Relaxed point defects in Tl2CdSnTe4 (I-42m)

Each is one defect in a periodic cell, named by the atoms that it adds and removes. Nearby atoms may have rearranged, and its site needn't be the most stable one. Unless it was free, the lattice is the bulk crystal's, which may come from another functional.

One Te vacancy (Cd8Sn8Te31Tl16), relaxed in r2SCAN+rVV10:
63
Lattice="8.507 -8.507 7.221 17.014 0 14.4419 -17.014 17.014 0" pbc="T T T"
Te -2.69 2.709 1.715
Te -14.305 14.324 1.715
Te -5.763 5.784 1.758
Te -11.23 11.251 1.758
Sn 0.422 0.422 3.404
Sn -8.453 8.561 3.535
Cd 4.237 -4.222 3.605
Cd -4.222 4.237 3.605
Te 1.557 -1.509 5.29
Te -1.509 1.557 5.29
Te -6.959 6.994 5.302
Te -10.02 10.055 5.302
Te 2.721 2.721 5.449
Te 5.819 -2.715 5.471
Te -2.715 5.819 5.471
Te -5.788 11.226 5.485
Tl 4.127 -0.079 7.144
Tl -0.079 4.127 7.144
Tl -4.167 8.516 7.148
Tl -8.498 12.847 7.148
Sn 4.268 -4.247 7.212
Sn 4.246 4.246 7.222
Sn -4.247 4.268 7.212
Te -2.704 11.235 8.928
Te -5.779 14.31 8.928
Te 1.563 1.563 8.998
Te 5.795 2.723 8.953
Te 2.723 5.795 8.953
Te 6.974 -1.538 9.092
Te -1.538 6.974 9.092
Tl 4.293 0.078 10.739
Tl 0.078 4.293 10.739
Tl 8.454 -4.212 10.788
Sn 8.516 0.02 10.816
Cd 4.277 4.277 10.834
Tl -4.212 8.454 10.788
Sn 0.02 8.516 10.816
Cd -4.28 12.734 10.774
Te 10.029 -1.554 12.542
Te -1.554 10.029 12.542
Te 6.973 1.549 12.557
Te 1.549 6.973 12.557
Te 14.281 -2.733 12.667
Te 11.228 2.725 12.701
Te 5.818 5.818 12.694
Te 2.725 11.228 12.701
Cd 16.315 -0.699 14.047
Cd 8.5 -0.008 14.421
Sn 4.272 4.272 14.411
Tl 8.564 4.356 14.426
Cd -0.008 8.5 14.421
Tl 4.356 8.564 14.426
Tl 17.013 -4.373 14.489
Tl 12.642 -0.001 14.489
Te 18.561 -6.973 16.281
Te 10.041 1.547 16.281
Te 6.99 6.99 16.303
Te 15.582 -1.432 16.566
Tl 17.06 -4.136 18.081
Tl 12.878 0.046 18.081
Tl 8.546 4.281 18.059
Tl 4.281 8.546 18.059
Cd 16.996 -0.018 21.554
